Relaxed point defects in Ag3Ga2As3O12 (Ia-3d)

Each is one defect in a periodic cell, named by the atoms that it adds and removes. Nearby atoms may have rearranged, and its site needn't be the most stable one. Unless it was free, the lattice is the bulk crystal's, which may come from another functional.

One Ga vacancy (Ag12As12Ga7O48, charge -3), loosely relaxed in r2SCAN:
79
Lattice="6.1713 6.1713 -6.1713 6.1713 6.1713 6.1713 6.1713 -6.1713 -6.1713" pbc="T T T"
O 11.724 0.61 -10.351
O 9.721 -1.243 -9.709
As 10.745 0.018 -9.163
O 13.604 2.516 -8.781
O 9.64 1.226 -8.615
As 12.37 3.085 -7.76
O 8.807 3.551 -7.417
O 6.787 -4.171 -6.785
O 8.019 -0.566 -6.732
O 11.784 1.849 -6.737
O 12.945 4.303 -6.707
Ga 6.174 0.001 -6.171
Ag 9.236 1.499 -6.15
As 9.355 4.574 -6.155
As 9.255 -1.589 -6.146
Ag 15.684 4.739 -6.142
O 10.473 -0.535 -5.573
O 6.795 1.748 -5.595
O 8.169 5.554 -5.558
O 14.094 6.745 -5.553
O 14.917 2.674 -4.985
O 8.688 -2.61 -4.912
O 9.904 3.468 -4.947
Ag 6.144 -3.347 -4.738
Ag 12.369 3.065 -4.675
As 6.155 2.991 -4.575
O 12.916 0.619 -4.42
O 6.709 -0.602 -4.301
O 11.778 5.613 -4.325
O 9.735 7.433 -3.656
O 8.844 1.188 -3.598
O 7.417 3.544 -3.553
O 4.95 2.444 -3.465
O 13.529 8.747 -3.498
Ag 7.605 6.146 -3.343
Ga 3.088 -3.084 -3.088
Ag 4.678 -0.022 -3.065
As 7.761 -0.025 -3.084
Ga 3.087 3.086 -3.086
Ga 9.258 3.087 -3.087
As 10.756 6.199 -3.088
Ag 13.839 6.196 -3.107
Ag 10.913 0.029 -2.827
O 4.989 -2.574 -2.676
O 13.567 3.729 -2.706
O 11.1 2.632 -2.62
O 9.672 4.987 -2.574
O 8.783 -1.258 -2.516
O 11.808 6.775 -1.87
O 6.739 0.562 -1.847
O 5.601 5.555 -1.751
As 12.361 3.182 -1.597
Ag 6.148 3.11 -1.497
Ag 12.376 9.513 -1.435
O 9.828 8.784 -1.26
O 8.612 2.707 -1.225
O 3.599 3.499 -1.187
O 4.423 -0.571 -0.619
O 10.348 0.618 -0.616
O 11.724 4.425 -0.575
O 8.043 6.709 -0.6
Ga 6.173 0.002 0
Ag 2.828 1.435 -0.028
As 9.163 1.598 -0.02
Ag 9.282 4.676 -0.023
Ga 6.173 6.173 0
As 9.261 7.762 -0.026
O 5.573 1.872 0.534
O 6.734 4.326 0.566
O 10.499 6.741 0.56
O 11.727 10.34 0.609
O 9.711 2.622 1.242
As 6.146 3.09 1.588
O 8.878 4.948 2.441
O 4.912 3.659 2.609
As 7.772 6.155 2.99
Ga 3.088 3.088 3.085
O 8.795 7.417 3.539
O 6.793 5.558 4.176

One Ga vacancy (Ag12As12Ga7O48, charge -2, atomic moments summing to 1 μB), loosely relaxed in r2SCAN:
79
Lattice="6.1713 6.1713 -6.1713 6.1713 6.1713 6.1713 6.1713 -6.1713 -6.1713" pbc="T T T"
O 11.774 0.605 -10.33
O 9.739 -1.242 -9.712
As 10.755 0.019 -9.154
O 13.604 2.506 -8.789
O 9.648 1.226 -8.623
As 12.374 3.078 -7.765
O 8.805 3.566 -7.414
O 6.779 -4.157 -6.746
O 8.017 -0.568 -6.734
O 11.779 1.845 -6.742
O 12.936 4.3 -6.712
Ga 6.173 0 -6.172
As 9.36 4.583 -6.152
As 9.25 -1.591 -6.142
Ag 9.244 1.497 -6.15
Ag 15.701 4.737 -6.1
O 10.473 -0.539 -5.579
O 6.799 1.753 -5.612
O 8.178 5.594 -5.567
O 14.102 6.727 -5.551
O 14.929 2.691 -4.992
O 8.678 -2.617 -4.913
O 9.896 3.476 -4.947
Ag 6.102 -3.359 -4.737
Ag 12.37 3.071 -4.677
As 6.156 2.981 -4.58
O 12.899 0.625 -4.415
O 6.71 -0.594 -4.298
O 11.777 5.608 -4.329
O 9.727 7.432 -3.667
O 8.865 1.178 -3.583
O 7.415 3.541 -3.565
O 4.948 2.45 -3.474
O 13.522 8.759 -3.479
Ag 7.608 6.094 -3.358
Ga 3.088 -3.084 -3.086
Ag 4.678 -0.021 -3.068
As 7.763 -0.03 -3.077
Ga 3.087 3.087 -3.085
Ga 9.259 3.088 -3.087
As 10.754 6.204 -3.097
Ag 13.839 6.195 -3.104
Ag 10.909 0.083 -2.815
O 4.995 -2.584 -2.694
O 13.569 3.724 -2.697
O 11.102 2.634 -2.607
O 9.651 4.997 -2.589
O 8.79 -1.258 -2.506
O 11.807 6.768 -1.874
O 6.741 0.566 -1.844
O 5.618 5.549 -1.757
As 12.363 3.191 -1.591
Ag 6.148 3.104 -1.495
Ag 12.418 9.529 -1.436
O 9.837 8.79 -1.26
O 8.622 2.698 -1.226
O 3.588 3.482 -1.18
O 4.414 -0.553 -0.621
O 10.335 0.579 -0.605
O 11.719 4.419 -0.56
O 8.043 6.712 -0.593
Ag 2.814 1.436 -0.068
Ga 6.173 0.001 -0.001
As 9.155 1.592 -0.019
Ag 9.274 4.677 -0.023
Ga 6.173 6.173 0
As 9.266 7.764 -0.03
O 5.581 1.874 0.539
O 6.738 4.33 0.569
O 10.501 6.742 0.562
O 11.737 10.325 0.573
O 9.713 2.608 1.241
As 6.143 3.096 1.591
O 8.869 4.948 2.451
O 4.913 3.667 2.616
As 7.763 6.155 2.982
Ga 3.088 3.087 3.085
O 8.778 7.415 3.541
O 6.743 5.567 4.155

One As vacancy (Ag12As11Ga8O48, charge -3, atomic moments summing to 1.8 μB), relaxed in r2SCAN:
79
Lattice="6.1713 6.1713 -6.1713 6.1713 6.1713 6.1713 6.1713 -6.1713 -6.1713" pbc="T T T"
O 11.866 0.516 -10.485
As 10.8 0 -9.258
Ga 9.252 -3.085 -9.248
O 13.473 2.428 -8.813
O 9.731 1.226 -8.742
As 12.302 3.035 -7.749
O 8.706 3.59 -7.424
O 8.127 -0.447 -6.827
O 12.975 4.267 -6.828
O 6.727 -4.341 -6.681
O 11.718 1.856 -6.648
As 9.299 -1.51 -6.223
Ga 12.347 0.012 -6.172
Ag 9.222 1.557 -6.155
As 9.258 4.621 -6.164
Ag 15.393 4.613 -6.188
Ga 6.176 6.158 -6.172
Ga 12.395 6.089 -6.101
O 7.983 5.626 -5.665
O 10.531 -0.483 -5.615
O 6.805 1.902 -5.516
O 14.299 6.617 -5.517
O 8.625 -2.431 -4.99
O 14.878 2.58 -4.92
O 9.731 3.563 -4.92
Ag 6.205 -3.068 -4.644
As 6.131 3.134 -4.595
Ag 12.276 3.149 -4.639
O 12.165 5.357 -4.462
O 6.673 -0.498 -4.349
O 12.834 0.599 -4.294
O 9.443 7.546 -3.898
O 8.754 1.263 -3.583
O 4.898 2.527 -3.569
O 15.904 4.945 -3.603
O 7.301 3.742 -3.531
Ag 4.642 -0.002 -3.086
As 7.714 0 -3.086
Ag 10.786 0.001 -3.087
Ag 8.09 6.173 -3.084
Ag 13.516 6.171 -3.085
Ga 9.205 3.156 -3.003
O 4.898 -2.529 -2.605
O 8.755 -1.264 -2.589
O 2.597 1.209 -2.493
O 11.098 2.523 -2.545
O 13.618 3.596 -2.541
O 9.445 4.796 -2.275
O 5.697 5.655 -1.86
O 6.674 0.498 -1.823
O 12.162 6.984 -1.71
Ag 6.206 3.067 -1.528
As 12.344 3.092 -1.537
Ag 12.275 9.194 -1.533
O 9.73 8.778 -1.252
O 8.625 2.431 -1.184
O 3.711 3.56 -1.231
O 4.334 -0.545 -0.56
O 10.532 0.482 -0.558
O 11.868 4.333 -0.477
O 7.983 6.715 -0.507
Ag 9.312 4.616 -0.069
Ga 12.395 6.253 -0.071
As 9.299 1.509 0.049
As 9.257 7.72 -0.009
Ag 3.14 1.554 0.067
O 5.697 1.837 0.475
O 6.726 4.34 0.509
O 11.719 10.485 0.475
O 10.504 6.715 0.559
O 9.881 2.61 1.229
As 6.172 3.078 1.536
O 7.445 2.574 2.541
O 4.926 3.648 2.543
O 8.767 4.962 2.491
Ga 3.034 3.016 3.001
Ga 9.251 3.084 3.075
As 7.715 6.171 3.085
O 6.663 5.571 4.293

One As vacancy (Ag12As11Ga8O48, charge -1, atomic moments summing to 1.8 μB), relaxed in r2SCAN:
79
Lattice="6.1713 6.1713 -6.1713 6.1713 6.1713 6.1713 6.1713 -6.1713 -6.1713" pbc="T T T"
O 11.858 0.511 -10.485
As 10.787 -0.001 -9.258
O 9.694 1.221 -8.755
O 13.483 2.451 -8.785
As 12.3 3.042 -7.723
O 8.724 3.607 -7.401
O 8.127 -0.464 -6.839
O 6.709 -4.331 -6.674
O 12.947 4.259 -6.742
O 11.718 1.856 -6.63
O 10.512 5.682 -6.642
As 9.303 -1.529 -6.236
Ga 12.33 0.012 -6.162
Ag 15.402 4.608 -6.221
Ag 9.23 1.562 -6.121
As 9.262 4.638 -6.142
Ga 12.408 6.109 -6.082
O 7.99 5.665 -5.662
O 10.514 -0.498 -5.606
O 6.776 1.912 -5.603
O 14.299 6.634 -5.506
O 8.638 -2.501 -5.02
O 14.896 2.564 -4.942
O 9.764 3.603 -4.885
Ag 6.185 -3.048 -4.636
As 6.129 3.127 -4.62
Ag 12.295 3.192 -4.629
O 6.679 -0.494 -4.363
O 12.274 5.353 -4.378
O 12.835 0.619 -4.29
O 9.422 7.532 -3.895
O 8.743 1.264 -3.582
O 4.907 2.51 -3.594
O 7.311 3.718 -3.558
O 15.865 4.949 -3.588
Ga 9.191 -3.124 -3.161
Ga 3.089 -3.064 -3.089
Ag 4.642 -0.002 -3.087
As 7.704 -0.001 -3.087
Ag 10.787 0 -3.087
Ga 3.09 3.062 -3.083
Ag 8.029 6.173 -3.083
Ag 13.604 6.171 -3.086
Ga 9.19 3.124 -3.012
O 4.907 -2.512 -2.579
O 8.744 -1.264 -2.591
O 11.093 2.551 -2.576
O 13.614 3.575 -2.561
O 2.602 1.198 -2.467
O 9.422 4.809 -2.277
O 5.691 5.66 -1.862
O 6.679 0.493 -1.81
O 12.272 6.99 -1.795
Ag 6.186 3.048 -1.536
As 12.338 3.09 -1.546
Ag 12.295 9.152 -1.544
O 9.763 8.738 -1.287
O 8.639 2.501 -1.152
O 3.708 3.528 -1.233
O 10.514 0.498 -0.568
O 11.843 4.351 -0.512
O 7.99 6.676 -0.509
Ag 9.267 4.62 -0.14
Ga 12.407 6.233 -0.091
As 9.262 7.704 -0.029
Ga 12.33 12.33 -0.01
Ag 3.095 1.55 0.139
As 9.304 1.528 0.063
O 5.673 1.82 0.509
O 6.709 4.331 0.502
O 10.512 6.658 0.47
O 11.719 10.485 0.458
O 9.879 2.642 1.232
As 6.167 3.08 1.544
O 8.772 4.972 2.467
O 7.442 2.594 2.559
O 4.922 3.62 2.573
As 7.715 6.171 3.085
O 6.664 5.552 4.29

One As vacancy (Ag12As11Ga8O48, charge -2, atomic moments summing to 2.8 μB), relaxed in r2SCAN:
79
Lattice="6.1713 6.1713 -6.1713 6.1713 6.1713 6.1713 6.1713 -6.1713 -6.1713" pbc="T T T"
O 11.872 0.512 -10.485
As 10.8 0 -9.258
O 13.483 2.438 -8.802
O 9.728 1.226 -8.746
As 12.305 3.038 -7.739
O 8.71 3.595 -7.418
O 8.118 -0.457 -6.819
O 12.966 4.264 -6.789
O 6.721 -4.333 -6.683
O 11.728 1.86 -6.634
As 9.295 -1.52 -6.221
Ga 12.341 0.009 -6.167
As 9.26 4.628 -6.161
Ag 15.406 4.614 -6.195
Ag 9.235 1.556 -6.148
Ga 12.395 6.1 -6.113
O 7.988 5.643 -5.665
O 10.524 -0.494 -5.611
O 6.795 1.906 -5.554
O 14.29 6.626 -5.525
O 8.635 -2.47 -4.994
O 14.881 2.575 -4.926
O 9.746 3.576 -4.914
Ag 6.195 -3.064 -4.642
As 6.134 3.132 -4.605
Ag 12.311 3.187 -4.635
O 12.15 5.366 -4.449
O 6.677 -0.502 -4.35
O 12.834 0.603 -4.294
O 9.45 7.534 -3.893
O 8.753 1.263 -3.586
O 4.905 2.522 -3.579
O 15.899 4.945 -3.597
O 7.311 3.732 -3.541
Ag 4.641 -0.001 -3.086
As 7.714 0 -3.086
Ag 10.788 0 -3.087
Ga 3.088 3.081 -3.077
Ag 8.076 6.172 -3.085
Ag 13.523 6.171 -3.086
Ga 9.205 3.144 -3.015
O 4.905 -2.524 -2.594
O 8.753 -1.263 -2.586
O 11.102 2.545 -2.571
O 13.612 3.596 -2.558
O 2.595 1.208 -2.485
O 9.449 4.807 -2.279
O 5.703 5.66 -1.861
O 6.677 0.502 -1.822
O 12.15 6.977 -1.723
Ag 6.195 3.064 -1.531
As 12.341 3.097 -1.543
Ag 12.312 9.156 -1.538
O 9.745 8.766 -1.258
O 8.635 2.469 -1.179
O 3.701 3.545 -1.226
O 10.524 0.493 -0.564
O 4.328 -0.517 -0.54
O 11.852 4.34 -0.489
O 7.989 6.697 -0.507
Ag 9.282 4.621 -0.103
Ga 12.395 6.241 -0.06
As 9.296 1.518 0.048
As 9.26 7.714 -0.012
Ga 12.34 12.332 -0.006
Ag 3.111 1.548 0.102
O 5.682 1.831 0.486
O 6.721 4.332 0.51
O 10.5 6.687 0.539
O 11.728 10.481 0.461
O 9.873 2.624 1.225
As 6.169 3.074 1.541
O 8.766 4.962 2.483
O 7.441 2.575 2.556
O 4.93 3.626 2.569
Ga 3.034 3.027 3.014
Ga 9.259 3.089 3.075
As 7.714 6.171 3.085
O 6.663 5.567 4.293

One interstitial O atom (Ag12As12Ga8O49, charge -2), loosely relaxed in r2SCAN:
81
Lattice="6.1713 6.1713 -6.1713 6.1713 6.1713 6.1713 6.1713 -6.1713 -6.1713" pbc="T T T"
O 11.776 -0.086 -10.616
O 9.698 -1.167 -9.644
Ga 9.279 -2.995 -9.242
As 10.857 0.157 -9.182
O 11.95 1.621 -9.04
O 9.521 1.222 -8.699
O 13.855 2.806 -8.427
As 12.261 2.965 -7.811
O 8.664 3.612 -7.414
O 8.005 -0.543 -6.69
O 12.738 4.321 -6.7
O 11.793 1.897 -6.496
Ga 12.335 0.045 -6.206
Ag 9.262 1.547 -6.21
As 9.237 4.649 -6.192
As 9.26 -1.547 -6.131
Ga 6.169 -0.05 -6.115
Ag 15.308 4.615 -6.121
O 7.971 5.658 -5.659
O 10.47 -0.499 -5.552
O 6.758 1.752 -5.585
O 14.912 2.604 -4.959
O 9.798 3.618 -4.954
O 8.73 -2.561 -4.853
As 6.165 3.092 -4.694
Ag 6.356 -3.198 -4.599
Ag 12.418 3.181 -4.639
O 12.882 0.583 -4.352
O 6.713 -0.631 -4.274
O 11.805 5.64 -4.322
O 8.726 1.301 -3.668
O 4.933 2.579 -3.625
O 7.373 3.69 -3.642
O 9.804 7.462 -3.603
Ag 10.845 0.137 -3.161
Ag 13.85 6.115 -3.165
Ag 7.678 6.385 -3.219
Ga 3.146 -3.088 -3.088
As 7.742 0.031 -3.078
Ag 4.643 0.053 -3.066
Ga 9.205 3.135 -3.111
As 10.779 6.172 -3.072
O 2.599 1.262 -2.565
O 11.061 2.59 -2.594
O 13.539 3.616 -2.565
O 4.833 -2.308 -2.473
O 8.903 -1.08 -2.513
O 9.675 4.979 -2.545
O 6.682 0.613 -1.872
O 11.853 6.613 -1.823
O 5.531 5.514 -1.726
Ag 6.142 3.135 -1.581
Ag 12.501 9.015 -1.625
As 12.303 3.072 -1.528
O 8.694 2.62 -1.225
O 10.019 8.711 -1.205
O 3.575 3.499 -1.148
O 10.447 0.474 -0.634
O 8.061 6.685 -0.585
O 4.235 -0.377 -0.51
O 12.828 1.799 -0.519
O 11.771 4.268 -0.424
Ga 6.134 -0.04 -0.052
Ga 12.28 12.231 -0.084
As 9.254 1.529 -0.025
Ag 9.238 4.62 0.024
As 9.295 7.723 -0.019
Ag 2.967 1.553 0.102
O 11.844 10.285 0.204
O 7.997 0.504 0.504
O 5.619 1.871 0.465
O 6.733 4.354 0.478
O 10.487 6.638 0.586
O 9.888 2.507 1.222
As 6.182 3.106 1.5
O 7.442 2.549 2.497
O 8.759 4.941 2.495
O 4.991 3.683 2.583
As 7.74 6.188 3.052
Ga 3.188 3.184 3.17
O 6.674 5.615 4.254

One interstitial O atom (Ag12As12Ga8O49, charge -1, atomic moments summing to 1 μB), loosely relaxed in r2SCAN:
81
Lattice="6.1713 6.1713 -6.1713 6.1713 6.1713 6.1713 6.1713 -6.1713 -6.1713" pbc="T T T"
O 11.83 -0.14 -10.57
Ga 9.257 -3.016 -9.257
As 10.847 0.123 -9.176
O 11.877 1.621 -9.049
O 9.508 1.202 -8.704
O 13.811 2.788 -8.504
As 12.26 2.987 -7.799
O 8.679 3.604 -7.405
O 8.007 -0.531 -6.691
O 12.762 4.294 -6.668
O 11.783 1.888 -6.516
Ga 12.327 0.023 -6.196
Ag 9.258 1.549 -6.179
As 9.245 4.649 -6.182
Ag 15.332 4.609 -6.163
Ga 12.328 6.127 -6.205
As 9.256 -1.549 -6.134
Ga 6.168 -0.036 -6.114
O 7.983 5.665 -5.653
O 10.468 -0.503 -5.551
O 6.753 1.77 -5.591
O 14.187 6.666 -5.644
O 14.898 2.607 -4.973
O 8.718 -2.57 -4.866
O 9.804 3.62 -4.942
As 6.167 3.104 -4.69
Ag 12.371 3.124 -4.652
Ag 6.318 -3.181 -4.612
O 12.877 0.58 -4.355
O 6.7 -0.617 -4.274
O 11.879 5.639 -4.29
O 8.728 1.297 -3.66
O 4.92 2.613 -3.627
O 7.374 3.692 -3.631
O 9.807 7.449 -3.621
O 15.813 5.028 -3.504
Ag 7.653 6.447 -3.187
Ga 3.133 -3.064 -3.089
As 7.743 0.026 -3.079
Ag 4.648 0.072 -3.06
Ag 10.842 0.125 -3.142
Ga 9.204 3.135 -3.102
As 10.796 6.174 -3.078
Ag 13.889 6.154 -3.089
O 2.603 1.258 -2.572
O 11.069 2.589 -2.606
O 13.528 3.622 -2.6
O 9.683 4.991 -2.554
O 4.842 -2.302 -2.477
O 8.896 -1.098 -2.519
O 6.688 0.586 -1.858
O 11.889 6.637 -1.841
O 5.518 5.496 -1.725
Ag 6.144 3.103 -1.577
Ag 12.484 9.075 -1.617
As 12.307 3.076 -1.538
O 8.707 2.614 -1.214
O 3.563 3.515 -1.172
O 9.988 8.707 -1.225
O 10.469 0.473 -0.598
O 8.039 6.693 -0.606
O 4.26 -0.391 -0.487
O 12.839 1.812 -0.519
O 11.777 4.28 -0.444
Ga 12.301 12.238 -0.083
As 9.263 1.528 -0.009
Ag 9.239 4.621 0.014
As 9.282 7.72 -0.027
Ag 2.994 1.554 0.071
O 11.832 10.3 0.208
O 5.631 1.859 0.471
O 6.741 4.344 0.477
O 10.48 6.639 0.567
O 9.892 2.507 1.243
As 6.187 3.099 1.501
O 7.437 2.544 2.519
O 8.766 4.945 2.49
O 4.991 3.679 2.576
As 7.739 6.186 3.047
Ga 3.188 3.178 3.148
O 6.683 5.611 4.256

One interstitial Ag atom (Ag13As12Ga8O48, charge +1), relaxed in r2SCAN:
81
Lattice="6.1713 6.1713 -6.1713 6.1713 6.1713 6.1713 6.1713 -6.1713 -6.1713" pbc="T T T"
Ag 13.831 1.565 -10.763
O 11.745 0.533 -10.512
As 10.741 0.004 -9.241
Ga 15.485 3.171 -9.154
O 9.71 1.236 -8.669
O 13.6 2.567 -8.665
O 11.072 3.621 -8.694
O 11.776 -0.543 -7.994
As 12.324 3.085 -7.66
O 9.784 -2.541 -7.394
O 8.665 3.569 -7.377
O 7.997 -0.486 -6.716
O 10.469 5.638 -6.703
O 11.755 1.848 -6.636
O 12.873 4.324 -6.627
Ga 18.409 6.095 -6.226
As 9.232 -1.511 -6.144
Ga 12.303 0.014 -6.119
Ag 9.236 1.549 -6.141
As 9.223 4.608 -6.146
Ag 15.365 4.629 -6.113
Ga 12.339 6.162 -6.141
O 6.71 1.862 -5.657
O 10.466 -0.476 -5.587
O 7.954 5.621 -5.62
O 14.167 6.67 -5.597
O 8.715 -2.525 -4.874
O 14.841 2.586 -4.916
O 9.799 3.586 -4.909
Ag 5.779 -2.721 -4.611
As 6.129 3.076 -4.612
Ag 12.325 3.093 -4.607
O 6.663 -0.514 -4.302
O 12.818 0.562 -4.293
O 11.823 5.616 -4.307
O 8.737 1.235 -3.627
O 4.904 2.526 -3.556
O 7.38 3.608 -3.576
O 15.882 4.937 -3.627
O 9.781 7.45 -3.582
O 13.544 8.694 -3.561
Ag 4.606 0.004 -3.078
Ag 10.778 0.033 -3.09
Ga 9.251 3.06 -3.076
Ga 15.394 3.102 -3.092
As 10.803 6.185 -3.066
Ag 13.856 6.167 -3.076
As 7.695 0.018 -3.048
Ga 15.366 9.242 -3.042
Ag 7.689 5.835 -2.732
O 11.088 2.522 -2.589
O 13.559 3.649 -2.575
O 8.737 -1.197 -2.456
O 2.552 1.234 -2.538
O 9.779 4.93 -2.515
O 6.631 0.562 -1.825
O 11.841 6.744 -1.834
As 12.322 3.079 -1.553
Ag 6.15 3.085 -1.522
Ag 12.346 9.234 -1.521
O 8.676 2.6 -1.223
O 9.842 8.772 -1.178
O 10.435 0.496 -0.586
O 12.841 1.811 -0.537
O 11.776 4.334 -0.527
O 8 6.689 -0.503
Ag 3.375 1.549 -0.296
As 9.218 1.539 0.002
Ag 9.226 4.63 0.029
Ga 12.336 6.209 -0.001
As 9.251 7.722 0.033
O 5.617 1.859 0.532
O 6.707 4.33 0.51
O 11.709 10.466 0.52
O 10.477 6.66 0.573
O 9.741 2.573 1.256
As 6.157 3.106 1.568
O 4.944 3.697 2.616
O 8.745 4.928 2.554
As 7.688 6.156 3.098
O 6.643 5.567 4.314

One interstitial Ga atom (Ag12As12Ga9O48, charge +3), loosely relaxed in r2SCAN:
81
Lattice="6.1713 6.1713 -6.1713 6.1713 6.1713 6.1713 6.1713 -6.1713 -6.1713" pbc="T T T"
O 12.004 0.58 -10.488
As 10.828 0.043 -9.256
O 13.569 2.493 -8.918
O 9.785 1.264 -8.699
As 12.338 3.041 -7.742
O 8.647 3.652 -7.354
O 7.996 -0.521 -6.737
O 11.77 1.827 -6.695
O 12.955 4.26 -6.734
O 6.757 -4.317 -6.517
As 9.212 -1.57 -6.178
Ag 9.26 1.544 -6.182
Ag 15.409 4.628 -6.157
Ga 12.404 6.138 -6.187
Ga 12.305 -0.011 -6.113
As 9.262 4.656 -6.13
O 6.74 1.85 -5.69
O 10.433 -0.566 -5.558
O 8.026 5.829 -5.588
O 14.198 6.655 -5.603
O 8.671 -2.748 -4.949
O 14.861 2.606 -4.938
O 9.824 3.607 -4.915
Ag 5.834 -2.742 -4.628
As 6.173 3.067 -4.637
Ag 12.342 3.094 -4.629
Ga 7.72 7.699 -4.631
O 6.699 -0.535 -4.345
O 12.824 0.574 -4.32
O 11.825 5.605 -4.347
O 8.775 1.23 -3.654
O 15.993 4.993 -3.699
O 9.595 7.396 -3.676
O 4.943 2.532 -3.577
O 7.429 3.621 -3.624
O 13.578 8.692 -3.569
Ag 4.628 0.03 -3.104
As 7.717 0.016 -3.092
Ag 10.8 0.014 -3.104
Ga 9.29 3.026 -3.076
Ga 15.441 3.121 -3.143
As 10.774 6.165 -3.133
Ag 13.886 6.169 -3.079
Ga 15.375 9.275 -3.058
Ag 7.716 5.812 -2.724
O 4.911 -2.53 -2.557
O 13.603 3.655 -2.56
O 8.755 -1.223 -2.538
O 2.548 1.261 -2.548
O 11.166 2.474 -2.527
O 9.792 4.905 -2.541
O 6.665 0.552 -1.856
O 11.775 6.784 -1.909
O 5.639 5.624 -1.822
Ag 6.194 3.07 -1.546
As 12.386 3.088 -1.517
Ag 12.363 9.236 -1.545
O 3.639 3.622 -1.268
O 8.702 2.596 -1.232
O 9.807 8.76 -1.221
O 10.474 0.499 -0.558
O 4.349 -0.527 -0.545
O 11.792 4.345 -0.528
O 7.994 6.709 -0.534
Ag 3.445 1.548 -0.354
Ga 12.243 -0.098 -0.102
As 9.24 1.541 0.001
Ag 9.232 4.629 0.017
Ga 12.327 6.226 -0.034
As 9.252 7.72 0.017
O 5.641 1.828 0.529
O 6.724 4.318 0.491
O 11.787 10.472 0.49
O 10.484 6.663 0.55
O 9.797 2.557 1.253
As 6.19 3.083 1.545
O 8.767 4.947 2.528
O 4.951 3.634 2.586
As 7.709 6.176 3.066
Ga 3.181 3.181 3.18
O 6.666 5.613 4.299

One interstitial Ga atom (Ag12As12Ga9O48, charge +1), loosely relaxed in r2SCAN:
81
Lattice="6.1713 6.1713 -6.1713 6.1713 6.1713 6.1713 6.1713 -6.1713 -6.1713" pbc="T T T"
O 11.878 0.531 -10.501
As 10.783 0.008 -9.262
O 13.578 2.551 -8.768
O 9.752 1.244 -8.696
As 12.337 3.082 -7.691
O 9.818 -2.521 -7.443
O 8.665 3.586 -7.399
O 6.703 -4.332 -6.655
O 8.014 -0.486 -6.74
O 11.769 1.847 -6.66
O 12.932 4.314 -6.668
As 9.249 -1.521 -6.176
Ag 9.263 1.548 -6.181
As 9.259 4.612 -6.17
Ag 15.397 4.627 -6.152
Ga 12.378 6.147 -6.164
Ga 12.311 0.009 -6.134
O 6.739 1.847 -5.668
O 10.479 -0.496 -5.577
O 8.016 5.703 -5.645
O 14.191 6.676 -5.606
O 8.721 -2.618 -4.943
O 14.863 2.589 -4.937
O 9.825 3.583 -4.933
Ag 5.912 -2.817 -4.624
As 6.164 3.072 -4.631
Ag 12.338 3.094 -4.627
Ga 7.73 7.675 -4.642
O 6.687 -0.547 -4.325
O 12.841 0.569 -4.322
O 11.851 5.601 -4.328
O 8.753 1.239 -3.651
O 15.928 4.951 -3.688
O 4.934 2.529 -3.577
O 7.411 3.635 -3.608
O 9.719 7.399 -3.621
O 13.582 8.694 -3.59
Ag 4.631 0.009 -3.094
As 7.712 0.016 -3.08
Ag 10.799 0.026 -3.115
Ga 9.282 3.051 -3.095
Ga 15.42 3.119 -3.125
As 10.819 6.166 -3.093
Ag 13.886 6.167 -3.08
Ga 15.397 9.251 -3.065
Ga 9.338 -2.998 -2.998
Ag 7.715 5.88 -2.772
O 2.569 1.241 -2.552
O 11.116 2.492 -2.589
O 13.582 3.656 -2.592
O 4.909 -2.523 -2.535
O 8.765 -1.205 -2.511
O 9.812 4.903 -2.527
O 11.845 6.761 -1.863
O 6.663 0.564 -1.848
O 5.616 5.616 -1.825
As 12.346 3.086 -1.562
Ag 6.181 3.08 -1.545
Ag 12.372 9.221 -1.545
O 8.692 2.596 -1.237
O 9.839 8.763 -1.208
O 4.347 -0.546 -0.558
O 10.458 0.488 -0.584
O 11.785 4.344 -0.547
O 8.016 6.687 -0.532
Ag 3.385 1.554 -0.31
Ga 12.246 -0.093 -0.104
As 9.241 1.545 -0.008
Ag 9.254 4.626 0.009
Ga 12.35 6.204 -0.026
As 9.265 7.715 0.016
O 5.628 1.846 0.518
O 6.729 4.324 0.491
O 11.763 10.461 0.482
O 10.496 6.665 0.559
O 9.811 2.568 1.236
As 6.185 3.093 1.543
O 8.767 4.935 2.52
O 4.961 3.659 2.596
As 7.716 6.164 3.066
O 6.663 5.583 4.284
